Relaxed structures from a DFT study of the aqueous cleavage of the Si-N bond of Si(NH2)(OH)2-N(SiH3)2 (a cluster model of silicon nitride) by F⁻; 3 further explicit waters

They can include metastable forms and fragments. Learned potentials proposed many of the starting structures.

The reactants' complex (1 F, 16 H, 2 N, 5 O and 3 Si atoms, charge -1, singlet), relaxed in B3LYP-D4 in a continuum of water:
27
pbc="F F F"
N -0.727 -0.875 -1.493
Si 0.295 -0.456 -0.161
O -0.61 -0.646 1.194
O 0.871 1.052 -0.395
N 1.716 -1.427 0.029
Si 3.297 -0.695 0.01
Si 1.589 -3.145 0.276
F -0.742 2.971 -0.725
O -1.642 3.216 1.69
O -2.91 0.788 1.223
O -2.63 1.286 -1.522
H -0.3 -0.856 -2.42
H -1.271 -1.733 -1.402
H -1.483 -0.169 1.231
H 0.234 1.825 -0.541
H 3.47 0.313 1.084
H 4.273 -1.793 0.242
H 3.614 -0.06 -1.292
H 2.044 -3.54 1.634
H 0.171 -3.545 0.112
H 2.416 -3.888 -0.709
H -0.885 3.145 2.291
H -2.523 1.643 1.531
H -2.986 0.924 0.249
H -1.251 3.168 0.769
H -1.986 2.004 -1.292
H -2.045 0.494 -1.61

The products' complex (1 F, 16 H, 2 N, 5 O and 3 Si atoms, charge -1, singlet), relaxed in B3LYP-D4 in a continuum of water:
27
pbc="F F F"
N 1.629 -0.781 -1.106
Si 0.87 -1.638 0.557
O 1.357 -3.085 -0.166
O 2.042 -0.723 1.356
N -0.379 1.768 -0.127
Si -0.948 2.402 -1.62
Si 0.369 2.568 1.199
F 0.456 -2.463 2.03
O -0.583 -1.02 0.249
O -2.484 -0.798 1.999
O -1.632 -1.214 -2.133
H 1.535 0.237 -1.059
H -0.491 0.736 0.003
H 2.619 -0.987 -1.259
H 2.033 -0.865 2.313
H -2.398 2.142 -1.831
H -0.233 1.824 -2.791
H -0.726 3.871 -1.62
H -0.006 1.897 2.47
H -0.079 3.985 1.242
H 1.857 2.588 1.133
H -1.223 -1.165 -1.208
H 1.185 -3.855 0.393
H -2.225 -1.298 2.785
H -1.713 -0.919 1.347
H 1.122 -1.084 -1.941
H -1.954 -2.122 -2.214

An intermediate (1 F, 16 H, 2 N, 5 O and 3 Si atoms, charge -1, singlet), relaxed in B3LYP-D4 in a continuum of water:
27
pbc="F F F"
N 0.847 -0.193 -1.3
Si -0.325 0.381 -0.126
O 0.061 -0.983 0.923
O 0.093 1.464 1.122
N -2.037 -0.046 -0.271
Si -2.519 -1.653 0.166
Si -3.155 1.11 -0.919
F -0.598 1.792 -1.163
O 2.745 1.48 1.968
O 2.566 -2.102 0.993
O 3.443 0.246 -0.449
H 0.723 0.148 -2.251
H 2.515 0.178 -0.832
H -0.18 -0.838 1.848
H -0.052 2.388 0.87
H -2.523 -1.92 1.629
H -3.922 -1.847 -0.294
H -1.713 -2.707 -0.502
H -3.04 1.329 -2.385
H -4.533 0.598 -0.684
H -3.081 2.428 -0.24
H 0.99 -1.202 -1.323
H 1.784 1.475 1.753
H 3.094 -1.435 0.515
H 1.654 -1.718 0.978
H 4.017 0.523 -1.179
H 3.145 1.106 1.154

A reactant or product on its own (10 H, 2 N, 2 O and 3 Si atoms, singlet), relaxed in B3LYP-D4 in a continuum of water:
17
pbc="F F F"
N -1.35 0.827 1.599
Si -0.063 -0.157 1.097
O -0.504 -1.651 1.643
O 1.455 0.2 1.646
N 0.132 -0.035 -0.611
Si -1.292 -0.124 -1.62
Si 1.706 0.233 -1.321
H -1.839 0.652 2.474
H -1.383 1.812 1.344
H 0.151 -2.362 1.593
H 1.636 0.141 2.595
H -2.321 -0.958 -0.956
H -0.936 -0.737 -2.922
H -1.872 1.218 -1.885
H 1.525 0.271 -2.794
H 2.655 -0.857 -0.986
H 2.299 1.524 -0.896

A reactant or product on its own (1 F, 4 H, 1 N, 2 O and 1 Si atoms, singlet), relaxed in B3LYP-D4 in a continuum of water:
9
pbc="F F F"
N -1.027 0.713 -0.814
Si 0.182 -0.077 0.036
O -0.301 -1.621 0.251
O 0.468 0.777 1.398
F 1.619 -0.172 -0.719
H -1.551 0.257 -1.557
H -1.076 1.727 -0.869
H 0.355 -2.31 0.435
H 1.33 0.706 1.837
